Relaxed structures from a DFT study of one Sb atom on free-standing monolayer 1T-ZrS2 with two S vacancies, one in each face and as close as they can be

They can include metastable forms and reference structures, such as a clean host or a free molecule. Learned potentials proposed many of the starting structures, and made any amorphous part.

A slab (S30SbZr16, net moment 1 μB), relaxed in r2SCAN+rVV10:
47
Lattice="14.7135 0 0 -7.3568 12.7423 0 0 0 17" pbc="T T F"
S 10.102 5.835 6.633
S 0.93 9.034 6.641
S 8.292 2.622 6.724
S -0.902 5.797 6.673
S 2.741 5.801 6.664
S 6.415 5.874 6.724
S -2.79 9.066 6.673
S -0.965 12.219 6.664
S 4.524 2.614 6.812
S 4.595 9.14 6.812
S 2.854 12.155 6.812
S 12.074 2.567 6.874
S 8.258 9.177 6.874
S 0.816 2.535 6.995
S -4.756 12.185 6.995
Zr -0.93 7.96 8.023
Zr 8.257 4.769 8.125
Zr 11.914 4.818 8.098
Zr 2.731 7.89 8.086
Zr 10.127 7.913 8.098
Zr 0.84 11.165 8.086
Zr 6.401 1.607 8.175
Zr 10.115 1.588 8.194
Zr 4.59 4.743 8.175
Zr 0.951 4.82 8.187
Zr 6.43 7.969 8.194
Zr -2.709 11.16 8.187
Zr 2.697 1.56 8.444
Zr 4.321 10.992 8.518
Zr -0.934 1.896 8.679
Zr -6.184 10.989 8.679
S -2.743 6.914 9.534
S 8.262 0.499 9.584
S 6.449 3.725 9.606
S 10.101 3.744 9.579
S 4.561 6.909 9.584
S 8.291 6.879 9.579
S 0.886 6.951 9.559
S -0.897 10.038 9.559
S 4.703 0.485 9.685
S 11.924 0.469 9.679
S 2.769 3.834 9.685
S 2.561 9.976 9.745
S 6.366 10.096 9.679
S -0.959 3.996 9.823
S -4.378 9.917 9.823
Sb 0.882 0.512 10.367

A slab (S30Zr16), relaxed in r2SCAN+rVV10:
46
Lattice="14.7135 0 0 -7.3568 12.7423 0 0 0 17" pbc="T T F"
S 4.747 2.743 6.91
S 11.899 2.653 7.014
S -0.945 5.814 6.996
S 2.781 5.837 7.002
S 10.067 5.814 7.034
S -2.796 9.021 6.996
S 0.913 9.024 7.001
S 8.245 8.983 7.015
S -0.913 12.236 7.001
S 0.864 2.525 7.095
S 8.31 2.667 7.101
S 6.463 5.867 7.101
S -4.741 12.231 7.096
S 4.595 9.102 7.158
S 2.822 12.174 7.158
Zr 3.017 1.744 8.212
Zr 0.929 4.806 8.426
Zr -0.933 7.959 8.405
Zr -2.732 11.148 8.424
Zr 6.519 1.607 8.546
Zr -1.086 1.881 8.497
Zr 4.648 4.844 8.544
Zr -2.811 4.869 8.499
Zr -4.548 7.877 8.499
Zr 2.706 7.9 8.455
Zr -6.274 10.865 8.498
Zr 0.835 11.139 8.455
Zr 10.089 1.6 8.574
Zr 8.287 4.786 8.593
Zr 6.427 7.938 8.575
Zr 4.336 11.001 8.787
S 4.532 0.572 9.841
S 2.76 3.643 9.842
S 12.096 0.514 9.901
S 0.89 6.879 9.899
S -0.957 10.078 9.898
S 6.49 10.222 9.901
S 8.268 0.51 9.998
S 6.442 3.722 9.999
S 10.15 3.725 10.003
S -0.891 3.761 9.982
S -2.713 6.931 9.965
S 4.574 6.908 9.998
S 8.3 6.931 10.003
S -4.547 10.093 9.981
S 2.608 10.003 10.09
